Relaxed structures from a DFT study of Ru substituting for Al at the asymmetric 35.4° grain boundary (1 -4 1)/(-11 -4 5) (Σ27) in CsCl-type RuAl

They can include metastable forms and reference structures, such as a clean host or a free molecule. Learned potentials proposed many of the starting structures, and made any amorphous part.

A form of the boundary (Al113Ru145), relaxed in r2SCAN:
258
Lattice="9.8936 0 -0.0014 -4.4971 11.4477 -0.0014 -4.3739 4.0905 30.9624" pbc="T T T"
Al 0 0 0
Ru 4.947 0 0
Ru -1.366 7.63 0.019
Al 3.586 7.661 0.037
Al -0.868 2.729 0.647
Ru 4.062 2.752 0.672
Al 0.891 6.586 0.718
Ru 5.847 6.57 0.713
Ru -2.272 10.39 0.737
Al 2.693 10.397 0.724
Ru 1.361 1.676 1.385
Al 6.317 1.678 1.354
Al -1.816 5.531 1.421
Ru 3.156 5.509 1.391
Al -0.019 9.347 1.427
Ru 4.942 9.344 1.475
Al 3.586 0.619 2.094
Ru 8.549 0.636 2.13
Ru 0.464 4.432 2.062
Al 5.402 4.456 2.092
Al -2.726 8.271 2.144
Ru 2.239 8.284 2.162
Ru 7.688 3.358 2.739
Al 2.724 3.374 2.754
Ru -0.466 7.236 2.824
Al 4.489 7.238 2.805
Ru 1.339 11.043 2.844
Al -3.633 11.034 2.874
Ru 4.962 2.28 3.448
Al 1.778 6.133 3.445
Al 0.051 2.281 3.464
Al 3.577 10.029 3.549
Ru 6.666 6.215 3.619
Ru -1.413 9.975 3.56
Al -0.899 5.109 4.073
Al 7.195 1.221 4.235
Ru 2.261 1.252 4.232
Ru 4.057 5.165 4.226
Al 0.83 9.024 4.21
Ru 5.734 8.919 4.445
Al 6.338 3.925 4.671
Ru 1.348 4.03 4.872
Al -1.864 7.913 4.9
Ru 3.05 7.955 4.938
Al -0.002 11.606 4.975
Ru -4.964 11.615 5.1
Al 3.638 2.916 5.409
Ru -1.311 3.013 5.514
Ru 0.427 6.889 5.539
Al -2.607 10.665 5.702
Ru 2.278 10.552 5.798
Ru 5.143 6.977 6.057
Ru -2.409 5.729 6.176
Al 2.57 5.833 6.201
Al 0.963 1.892 6.297
Ru 5.869 1.994 6.407
Ru -0.487 9.349 6.455
Ru 4.339 9.319 6.644
Ru 5.119 4.606 6.687
Ru -0.082 4.775 6.828
Al 8.227 1.065 7.131
Ru 3.39 0.993 7.179
Ru -3.083 8.553 7.304
Ru 2.062 8.303 7.427
Ru 2.488 3.615 7.521
Ru 7.379 3.685 7.652
Al -0.978 7.022 7.662
Al 0.888 10.754 7.816
Ru -3.989 11.079 7.819
Ru 3.626 5.937 8.404
Ru 6.209 6.216 8.456
Ru 4.82 3.584 8.812
Ru 0.168 3.796 8.847
Ru 3.234 10.666 8.787
Ru 1.403 1.693 8.915
Al -1.724 10.69 8.88
Al 6.332 1.533 8.969
Ru 4.498 8.343 9.024
Ru 1.051 6.361 9.221
Ru -0.346 8.651 9.251
Ru -1.263 2.003 9.876
Ru 2.408 4.25 9.961
Al 7.286 4.205 9.988
Al 3.636 1.87 10.083
Ru -3.157 8.972 10.105
Ru 0.497 11.241 10.184
Al 1.908 9.058 10.272
Al -4.514 11.233 10.271
Al -1.694 6.888 10.566
Ru 3.166 6.863 10.692
Ru -0.31 4.748 11.014
Al 4.698 4.727 11.036
Ru 5.916 2.465 11.227
Al 0.936 2.453 11.318
Ru -2.223 11.691 11.312
Al 2.767 11.697 11.341
Ru 4.111 9.451 11.442
Al -0.867 9.537 11.596
Ru 0.576 7.341 11.685
Al 5.519 7.364 11.775
Ru -2.99 5.21 12.149
Al -1.724 2.938 12.342
Ru 3.223 2.997 12.348
Al 1.872 5.181 12.275
Ru -4.926 12.193 12.553
Al 0.035 12.215 12.576
Al -3.555 10.008 12.696
Ru 1.419 10.03 12.703
Ru -2.183 7.859 12.931
Al 2.741 7.889 13.039
Ru 4.144 5.727 13.244
Al -0.777 5.755 13.338
Al 5.462 3.504 13.549
Ru 0.483 3.49 13.56
Al -2.646 12.716 13.697
Ru 2.304 12.725 13.724
Ru -1.321 10.536 13.922
Al 3.63 10.518 13.932
Al 0.056 8.369 14.125
Ru 5.007 8.368 14.137
Al -3.532 6.212 14.478
Ru 1.427 6.213 14.488
Ru -2.171 4.006 14.672
Al 2.785 4.02 14.689
Al -5.355 13.223 14.918
Ru -0.413 13.24 14.916
Ru -4 11.031 15.087
Al 0.944 11.019 15.063
Al -2.667 8.84 15.327
Ru 2.298 8.84 15.352
Ru -1.28 6.693 15.61
Al 3.686 6.693 15.636
Al 0.074 4.514 15.899
Ru 5.018 4.502 15.875
Ru 1.432 2.292 16.047
Al 6.373 2.31 16.044
Al -1.767 11.512 16.273
Ru 3.189 11.527 16.291
Ru -0.409 9.32 16.474
Al 4.55 9.32 16.485
Ru -3.989 7.165 16.826
Al 0.962 7.164 16.837
Al -2.612 5.014 17.03
Ru 2.339 4.997 17.041
Ru -1.286 2.808 17.238
Al 3.665 2.817 17.266
Al -4.444 12.029 17.414
Ru 0.535 12.043 17.403
Al 1.796 9.777 17.624
Ru -3.125 9.806 17.719
Al -1.723 7.644 17.924
Ru 3.201 7.674 18.032
Ru -0.401 5.503 18.259
Al 4.573 5.525 18.266
Al 0.983 3.318 18.386
Ru 5.944 3.339 18.41
Ru -2.205 12.536 18.615
Al 2.742 12.595 18.621
Al -0.854 10.352 18.688
Ru 4.008 10.322 18.813
Al -4.501 8.168 19.188
Ru 0.442 8.192 19.278
Al 1.885 5.996 19.367
Ru -3.093 6.082 19.521
Al -1.748 3.836 19.621
Al 0.082 13.08 19.645
Ru 3.241 3.841 19.65
Ru -4.897 13.067 19.735
Al -3.68 10.805 19.927
Ru 1.329 10.785 19.949
Ru -2.147 8.67 20.27
Al 2.713 8.644 20.396
Al 5.532 4.3 20.691
Al -0.889 6.475 20.691
Ru 0.522 4.292 20.779
Ru 4.175 6.561 20.858
Al -2.618 13.663 20.879
Al -6.268 11.327 20.975
Ru -1.39 11.283 21.002
Ru 2.281 13.53 21.087
Ru 1.364 6.882 21.712
Ru -0.033 9.172 21.742
Ru -3.48 7.19 21.939
Ru -0.385 13.84 22.047
Al -5.313 13.999 21.993
Al 2.742 4.842 22.082
Ru 0.85 11.736 22.116
Ru -2.216 4.867 22.176
Ru -3.801 11.948 22.15
Ru -5.191 9.316 22.506
Ru -2.607 9.595 22.558
Ru 5.007 4.454 23.143
Al 0.131 4.778 23.146
Al 1.997 8.51 23.301
Ru -6.361 11.847 23.31
Ru -1.47 11.918 23.441
Ru -1.043 7.23 23.536
Ru 4.101 6.98 23.658
Al -7.208 14.468 23.832
Ru -2.372 14.54 23.783
Ru 1.1 10.757 24.135
Ru -3.32 6.214 24.318
Ru -4.1 10.926 24.275
Ru 1.506 6.184 24.508
Ru -4.851 13.539 24.556
Al 0.055 13.641 24.665
Al -1.551 9.7 24.762
Ru 3.427 9.804 24.786
Ru -4.125 8.556 24.906
Ru -1.259 4.981 25.164
Al 3.626 4.868 25.261
Ru 0.591 8.644 25.424
Ru 2.33 12.52 25.449
Al -2.62 12.616 25.554
Ru 5.982 3.918 25.862
Al 1.02 3.927 25.987
Ru -2.031 7.578 26.025
Al 2.882 7.62 26.062
Ru -0.329 11.503 26.091
Al -5.32 11.608 26.291
Ru -4.715 6.614 26.517
Ru -3.039 10.368 26.737
Al -6.176 14.312 26.727
Ru -1.242 14.28 26.73
Al 0.188 6.508 26.753
Al 1.917 10.423 26.89
Ru -5.648 9.317 27.344
Al -2.559 5.503 27.414
Ru 2.432 5.557 27.403
Al -0.76 9.4 27.517
Ru -3.943 13.252 27.515
Al 0.968 13.252 27.498
Ru -0.321 4.489 28.118
Al 4.652 4.498 28.089
Ru 1.485 8.297 28.138
Al -3.471 8.295 28.158
Ru -6.67 12.175 28.224
Al -1.706 12.158 28.208
Ru -1.221 7.249 28.801
Al 3.745 7.262 28.819
Ru -7.531 14.897 28.833
Al -4.384 11.077 28.871
Ru 0.555 11.1 28.9
Al -2.568 14.914 28.869
Ru -3.924 6.189 29.488
Al 1.038 6.186 29.536
Al 2.835 10.001 29.542
Ru -2.138 10.023 29.571
Al -5.299 13.854 29.608
Ru -0.343 13.856 29.578
Al -1.675 5.136 30.238
Ru 3.29 5.143 30.225
Al 0.127 8.947 30.244
Ru -4.828 8.963 30.25
Ru -3.044 12.781 30.291
Al 1.887 12.804 30.316
Al -2.568 7.872 30.925
Ru 2.385 7.902 30.943

A form of the boundary (Al113Ru145), relaxed in r2SCAN:
258
Lattice="9.8936 0 -0.0021 -4.4971 11.4477 0.0095 -4.3607 3.9958 31.0028" pbc="T T T"
Al 0 0 0
Ru 4.947 0 0
Ru -1.366 7.631 0.028
Al 3.59 7.654 0.026
Al -0.872 2.737 0.655
Ru 4.058 2.751 0.671
Al 0.889 6.579 0.719
Ru 5.849 6.57 0.706
Ru -2.272 10.386 0.736
Al 2.694 10.401 0.718
Ru 1.359 1.679 1.388
Al 6.315 1.684 1.354
Al -1.814 5.526 1.422
Ru 3.163 5.507 1.395
Al -0.019 9.346 1.429
Ru 4.944 9.343 1.467
Al 3.582 0.619 2.098
Ru 8.549 0.642 2.125
Ru 0.462 4.425 2.089
Al 5.411 4.45 2.078
Al -2.73 8.266 2.145
Ru 2.244 8.289 2.155
Al 2.72 3.37 2.758
Ru 7.681 3.358 2.751
Ru -0.474 7.233 2.843
Al 4.494 7.233 2.79
Ru 1.339 11.054 2.841
Al -3.632 11.038 2.869
Al 1.772 6.138 3.412
Al 0.038 2.276 3.475
Ru 4.955 2.287 3.453
Al 3.581 10.049 3.529
Ru 6.651 6.2 3.612
Ru -1.422 9.978 3.559
Al -0.91 5.103 4.084
Al 7.199 1.225 4.238
Ru 2.25 1.266 4.245
Al 0.816 9.031 4.184
Ru 4.004 5.184 4.258
Ru 5.727 8.92 4.427
Al 6.324 3.923 4.682
Ru 1.389 4.079 4.915
Al -1.891 7.905 4.904
Ru 3.03 7.947 4.904
Al -0.002 11.607 4.974
Ru -4.959 11.61 5.097
Al 3.66 2.891 5.438
Ru -1.298 3.015 5.534
Ru 0.486 6.886 5.525
Al -2.61 10.654 5.7
Ru 2.272 10.52 5.793
Ru 5.131 6.944 5.996
Ru -2.399 5.682 6.184
Al 0.958 1.897 6.314
Ru 2.637 5.88 6.323
Ru 5.896 1.968 6.424
Ru -0.468 9.355 6.421
Ru 4.341 9.284 6.632
Ru 5.118 4.583 6.691
Ru -0.044 4.785 6.854
Al 8.235 1.023 7.131
Ru 3.353 0.949 7.178
Ru -3.117 8.526 7.278
Ru 2.063 8.287 7.359
Ru 2.545 3.566 7.576
Al -1.001 7.07 7.588
Ru 7.398 3.658 7.674
Al 0.865 10.78 7.807
Ru -3.988 11.037 7.819
Ru 3.716 5.895 8.493
Ru 6.256 6.169 8.492
Ru 4.864 3.558 8.838
Ru 3.219 10.609 8.776
Ru 1.387 1.64 8.934
Ru 0.187 3.785 8.869
Al -1.715 10.632 8.891
Al 6.348 1.495 8.984
Ru 4.558 8.338 9.012
Ru -0.311 8.604 9.226
Al 1.021 6.394 9.325
Ru -1.26 1.96 9.873
Ru 2.426 4.22 9.985
Al 7.31 4.181 10.014
Al 3.63 1.855 10.087
Ru -3.144 8.932 10.126
Ru 0.501 11.223 10.201
Al 1.894 9.042 10.321
Al -4.51 11.194 10.276
Al -1.693 6.862 10.578
Ru 3.208 6.86 10.699
Ru -0.317 4.688 11.053
Al 4.705 4.694 11.078
Ru 5.924 2.435 11.247
Al 0.942 2.417 11.331
Ru -2.213 11.659 11.321
Al 2.779 11.667 11.345
Ru 4.115 9.434 11.462
Al -0.856 9.493 11.596
Ru 0.558 7.297 11.749
Al 5.504 7.332 11.787
Ru -2.99 5.181 12.181
Al 1.891 5.168 12.293
Al -1.71 2.91 12.353
Ru 3.225 2.96 12.371
Ru -4.918 12.165 12.568
Al 0.034 12.188 12.591
Al -3.548 9.98 12.707
Ru 1.426 10.015 12.724
Ru -2.191 7.823 12.945
Al 2.741 7.86 13.053
Ru 4.149 5.697 13.285
Al -0.776 5.716 13.369
Ru 0.501 3.456 13.583
Al 5.462 3.471 13.57
Al -2.633 12.68 13.715
Ru 2.314 12.697 13.738
Ru -1.312 10.495 13.932
Al 3.637 10.488 13.948
Al 0.064 8.328 14.121
Ru 5.01 8.334 14.15
Al -3.526 6.178 14.504
Ru 1.435 6.178 14.524
Ru -2.168 3.969 14.691
Al 2.791 3.982 14.709
Al -5.347 13.193 14.933
Ru -0.4 13.207 14.934
Ru -3.992 10.998 15.101
Al 0.953 10.99 15.081
Al -2.665 8.806 15.336
Ru 2.301 8.804 15.366
Ru -1.272 6.662 15.633
Al 3.694 6.661 15.663
Al 0.076 4.477 15.918
Ru 5.022 4.468 15.898
Ru 1.43 2.26 16.065
Al 6.376 2.274 16.066
Al -1.761 11.484 16.289
Ru 3.198 11.498 16.308
Ru -0.406 9.289 16.475
Al 4.555 9.288 16.494
Ru -3.98 7.132 16.848
Al 0.965 7.138 16.878
Al -2.608 4.979 17.051
Ru 2.341 4.971 17.067
Ru -1.285 2.769 17.261
Al 3.663 2.787 17.284
Al -4.433 11.995 17.429
Ru 0.528 12.01 17.416
Al 1.805 9.751 17.63
Ru -3.12 9.769 17.714
Al -1.712 7.606 17.946
Ru 3.221 7.644 18.054
Ru -0.396 5.452 18.275
Al 4.577 5.486 18.291
Al 0.996 3.279 18.408
Ru 5.947 3.302 18.431
Ru -2.196 12.506 18.627
Al 2.739 12.556 18.646
Al -0.862 10.299 18.706
Ru 4.02 10.286 18.818
Al -4.474 8.135 19.211
Ru 0.472 8.17 19.25
Al 1.885 5.973 19.403
Ru -3.086 6.033 19.537
Al -1.749 3.799 19.654
Ru 3.242 3.808 19.678
Al 0.087 13.05 19.668
Ru -4.895 13.032 19.752
Al -3.676 10.773 19.921
Ru 1.346 10.778 19.946
Ru -2.178 8.607 20.3
Al 2.722 8.605 20.421
Al 5.539 4.273 20.722
Al -0.865 6.424 20.678
Ru 0.528 4.243 20.798
Ru 4.173 6.534 20.873
Al -2.6 13.611 20.912
Ru -1.396 11.246 21.014
Al -6.28 11.285 20.985
Ru 2.29 13.507 21.126
Al 0.009 9.072 21.673
Ru 1.34 6.862 21.773
Ru -3.529 7.128 21.986
Al -5.319 13.971 22.015
Al 2.744 4.834 22.107
Ru 0.842 11.681 22.13
Ru -0.357 13.826 22.065
Ru -2.19 4.857 22.223
Ru -3.835 11.909 22.161
Ru -5.226 9.297 22.507
Ru -2.687 9.572 22.506
Ru 5.018 4.43 23.18
Al 0.164 4.687 23.192
Ru -6.369 11.809 23.325
Al 2.031 8.396 23.411
Ru -1.515 11.9 23.423
Ru -1.034 7.179 23.64
Ru 4.146 6.941 23.721
Ru 2.173 3.07 23.812
Al -7.206 14.443 23.867
Ru 1.073 10.681 24.144
Ru -4.089 10.883 24.308
Ru -3.312 6.183 24.367
Ru 1.497 6.111 24.578
Ru -4.866 13.499 24.575
Ru -1.608 9.587 24.676
Al 0.071 13.57 24.685
Ru 3.428 9.784 24.815
Ru -4.102 8.523 25.003
Ru -1.243 4.946 25.206
Al 3.639 4.812 25.299
Ru 0.543 8.581 25.473
Ru 2.327 12.451 25.465
Al -2.631 12.575 25.561
Ru 5.988 3.857 25.902
Al 1.032 3.86 26.024
Ru -2.001 7.519 26.095
Al 2.92 7.562 26.094
Ru -0.359 11.388 26.084
Al -5.295 11.544 26.317
Ru -4.698 6.546 26.572
Ru -2.974 10.283 26.741
Al 0.214 6.435 26.814
Al -6.17 14.242 26.761
Ru -1.221 14.2 26.754
Al 1.94 10.363 26.915
Ru 2.451 5.488 27.44
Ru -5.622 9.267 27.387
Al -2.552 5.418 27.47
Ru -3.926 13.179 27.546
Al 0.991 13.191 27.524
Al -0.743 9.329 27.587
Al 4.662 4.428 28.129
Ru -0.31 4.412 28.158
Al -3.465 8.234 28.209
Ru 1.503 8.233 28.156
Ru -6.652 12.108 28.248
Al -1.691 12.096 28.241
Ru -1.214 7.177 28.844
Al 3.759 7.2 28.854
Al -4.381 11.017 28.92
Ru 0.567 11.041 28.91
Ru -7.52 14.825 28.874
Al -2.552 14.848 28.9
Ru -3.914 6.124 29.532
Al 1.048 6.12 29.57
Al 2.844 9.941 29.576
Ru -2.134 9.96 29.603
Al -5.285 13.782 29.644
Ru -0.329 13.788 29.61
Al -1.665 5.065 30.281
Ru 3.301 5.081 30.263
Ru -4.82 8.896 30.293
Al 0.141 8.888 30.28
Ru -3.029 12.716 30.328
Al 1.901 12.729 30.344
Al -2.561 7.813 30.973
Ru 2.395 7.835 30.971

A form of the boundary (Al113Ru145), relaxed in r2SCAN:
258
Lattice="9.8936 0 -0.007 -4.4971 11.4477 0.0024 -4.5417 3.9838 30.8768" pbc="T T T"
Al 0 0 0
Ru 4.947 0 0
Ru -1.363 7.63 0.017
Al 3.585 7.654 0.03
Al -0.871 2.735 0.653
Ru 4.064 2.747 0.672
Al 0.891 6.585 0.715
Ru 5.843 6.566 0.705
Ru -2.267 10.393 0.727
Al 2.689 10.397 0.727
Ru 1.363 1.685 1.383
Al 6.32 1.681 1.363
Al -1.812 5.531 1.421
Ru 3.145 5.504 1.398
Al -0.027 9.349 1.432
Ru 4.938 9.341 1.46
Al 3.584 0.616 2.1
Ru 8.547 0.645 2.126
Ru 0.457 4.444 2.075
Al 5.412 4.449 2.083
Al -2.718 8.271 2.115
Ru 2.226 8.276 2.163
Al 2.724 3.365 2.761
Ru 7.697 3.372 2.753
Ru -0.47 7.233 2.831
Al 4.474 7.227 2.779
Al -3.627 11.056 2.848
Ru 1.333 11.037 2.854
Al 0.054 2.284 3.471
Ru 4.971 2.282 3.452
Al 1.744 6.147 3.485
Al 3.564 10.031 3.52
Ru 6.658 6.224 3.586
Ru -1.434 9.962 3.567
Al -0.897 5.129 4.131
Ru 2.272 1.242 4.245
Al 7.212 1.244 4.243
Ru 4.074 5.154 4.186
Al 0.796 9.002 4.223
Ru 5.735 8.929 4.331
Al 6.352 3.928 4.701
Ru 1.396 4.01 4.848
Al -1.885 7.893 4.921
Ru 3.042 7.95 4.916
Al -0.023 11.601 4.962
Ru -4.959 11.589 5.079
Al 3.687 2.947 5.426
Ru -1.29 2.978 5.548
Ru 0.399 6.974 5.686
Al -2.65 10.607 5.712
Ru 2.278 10.556 5.761
Ru 5.213 7.007 5.915
Al 2.596 5.818 6.119
Ru -2.343 5.743 6.191
Al 0.948 1.852 6.272
Ru 5.824 1.957 6.393
Ru -0.577 9.345 6.531
Ru 4.37 9.341 6.542
Ru 5.198 4.732 6.719
Al 0.044 4.822 6.664
Ru 3.359 0.954 7.2
Al 8.257 1.019 7.157
Ru 2.107 8.315 7.384
Ru 2.444 3.544 7.494
Ru 7.37 3.548 7.64
Ru -3.067 8.278 7.555
Al 0.874 10.799 7.735
Ru -3.998 10.959 7.825
Ru 3.517 5.883 8.347
Ru -1.467 6.053 8.424
Ru 0.068 3.713 8.692
Ru 3.155 10.643 8.749
Ru 4.778 3.59 8.774
Ru 1.324 1.63 8.883
Ru -0.532 8.396 8.897
Ru 4.443 8.361 8.891
Al -1.755 10.626 8.887
Al 6.261 1.497 8.952
Ru 1.002 6.295 9.101
Ru 5.873 6.27 9.298
Ru -1.362 1.963 9.864
Ru 2.317 4.194 9.9
Al 3.564 1.833 10.03
Al 7.204 4.144 9.968
Ru -3.216 8.958 10.107
Al 1.769 8.959 10.147
Ru 0.409 11.158 10.104
Al -4.603 11.196 10.241
Ru 3.161 6.815 10.616
Al -1.825 6.867 10.753
Ru -0.398 4.718 10.879
Al 4.568 4.638 11.043
Ru 5.822 2.394 11.196
Al 0.845 2.42 11.251
Ru -2.302 11.63 11.272
Al 2.678 11.626 11.284
Ru 4.01 9.397 11.373
Al -0.93 9.458 11.478
Ru 0.511 7.297 11.637
Al 5.437 7.316 11.767
Ru -3.125 5.147 12.123
Al 1.782 5.143 12.195
Al -1.808 2.916 12.299
Ru 3.121 2.93 12.314
Al -0.059 12.146 12.518
Ru -5.02 12.16 12.509
Ru 1.325 9.968 12.639
Al -3.666 9.98 12.668
Ru -2.267 7.856 12.95
Al 2.665 7.834 12.984
Ru 4.039 5.666 13.23
Al -0.886 5.695 13.261
Al 5.366 3.445 13.516
Ru 0.391 3.453 13.491
Al -2.739 12.666 13.66
Ru 2.212 12.67 13.669
Ru -1.401 10.479 13.871
Al 3.54 10.461 13.873
Al -0.017 8.318 14.089
Ru 4.917 8.317 14.099
Al -3.623 6.155 14.436
Ru 1.324 6.159 14.424
Ru -2.263 3.957 14.632
Al 2.679 3.961 14.651
Al -5.446 13.182 14.872
Ru -0.495 13.182 14.867
Ru -4.091 10.987 15.045
Al 0.852 10.962 15.02
Al -2.754 8.8 15.305
Ru 2.208 8.791 15.311
Ru -1.375 6.639 15.562
Al 3.587 6.629 15.569
Ru 4.924 4.443 15.829
Al -0.019 4.468 15.853
Ru 1.328 2.248 16.007
Al 6.279 2.248 16.002
Al -1.846 11.468 16.223
Ru 3.096 11.472 16.241
Ru -0.491 9.27 16.449
Al 4.456 9.274 16.438
Ru -4.084 7.112 16.775
Al 0.85 7.111 16.785
Ru 2.234 4.95 17.003
Al -2.707 4.968 17.001
Ru -1.379 2.759 17.205
Al 3.572 2.763 17.213
Al -4.533 11.984 17.357
Ru 0.442 11.976 17.382
Al 1.719 9.734 17.613
Ru -3.206 9.763 17.644
Al -1.832 7.596 17.89
Ru 3.1 7.573 17.924
Al 4.499 5.45 18.205
Ru -0.492 5.462 18.235
Al 0.892 3.283 18.356
Ru 5.853 3.269 18.365
Ru -2.288 12.499 18.56
Al 2.641 12.513 18.574
Al -0.949 10.286 18.679
Ru 3.958 10.282 18.751
Al -4.605 8.113 19.107
Ru 0.322 8.132 19.237
Al 1.763 5.971 19.396
Ru -3.177 6.032 19.5
Al -1.845 3.803 19.59
Ru 3.135 3.799 19.601
Al -0.012 13.009 19.623
Ru -4.989 13.036 19.678
Al -3.735 10.791 19.831
Ru 1.231 10.712 19.995
Al 2.658 8.562 20.121
Ru -2.328 8.615 20.258
Al 5.436 4.233 20.633
Al -0.936 6.471 20.727
Ru 0.423 4.271 20.77
Ru 4.049 6.471 20.767
Al -2.731 13.596 20.844
Al -6.371 11.285 20.906
Ru -1.485 11.236 20.973
Ru 2.195 13.466 21.01
Ru -5.04 9.16 21.576
Ru -0.169 9.135 21.773
Al -5.428 13.932 21.921
Al 2.588 4.804 21.986
Ru 1.365 7.033 21.977
Ru -3.61 7.068 21.982
Ru -0.491 13.799 21.99
Ru -2.322 4.786 22.125
Ru -3.945 11.84 22.1
Ru 0.765 11.717 22.181
Ru 2.3 9.377 22.45
Ru -2.684 9.547 22.526
Ru 4.831 4.47 23.049
Al -0.041 4.63 23.139
Ru -6.537 11.881 23.234
Ru 3.9 7.151 23.319
Ru -1.611 11.885 23.38
Ru -1.274 7.115 23.49
Al -7.424 14.41 23.717
Ru -2.526 14.475 23.673
Al 0.789 10.608 24.21
Ru -4.365 10.697 24.155
Ru -3.537 6.089 24.332
Ru 1.41 6.084 24.343
Ru -4.991 13.472 24.481
Al -0.115 13.577 24.602
Ru 3.176 9.686 24.682
Al -1.763 9.611 24.755
Ru -4.38 8.422 24.958
Ru -1.445 4.873 25.113
Al 3.483 4.823 25.162
Ru 0.434 8.455 25.188
Ru 2.123 12.452 25.325
Al -2.855 12.482 25.448
Ru 5.792 3.84 25.794
Al 0.856 3.828 25.912
Ru -2.209 7.479 25.958
Al 2.718 7.536 25.953
Ru -0.563 11.419 26.026
Al -5.519 11.501 26.173
Ru -4.902 6.5 26.542
Al -6.38 14.186 26.631
Ru -1.439 14.187 26.629
Al 0.037 6.427 26.65
Ru -3.241 10.276 26.688
Al 1.73 10.301 26.742
Ru 2.267 5.467 27.307
Ru -5.826 9.205 27.288
Al -2.731 5.399 27.354
Al -0.911 9.282 27.389
Ru -4.138 13.148 27.422
Al 0.779 13.145 27.403
Ru -0.5 4.392 28.02
Al 4.46 4.373 28.026
Ru 1.303 8.196 28.042
Al -3.641 8.203 28.095
Ru -6.864 12.057 28.12
Al -1.891 12.065 28.113
Ru -1.393 7.153 28.711
Ru -7.714 14.785 28.748
Al 3.551 7.159 28.759
Al -4.579 10.98 28.791
Ru 0.376 10.985 28.799
Al -2.751 14.814 28.774
Ru -4.105 6.088 29.414
Al 0.86 6.081 29.442
Ru -2.312 9.925 29.476
Al 2.645 9.899 29.452
Al -5.487 13.749 29.51
Ru -0.53 13.744 29.491
Al -1.856 5.032 30.147
Ru 3.099 5.036 30.147
Al -0.058 8.844 30.159
Ru -5.01 8.863 30.169
Ru -3.231 12.683 30.202
Al 1.704 12.695 30.221
Al -2.753 7.776 30.844
Ru 2.196 7.799 30.857
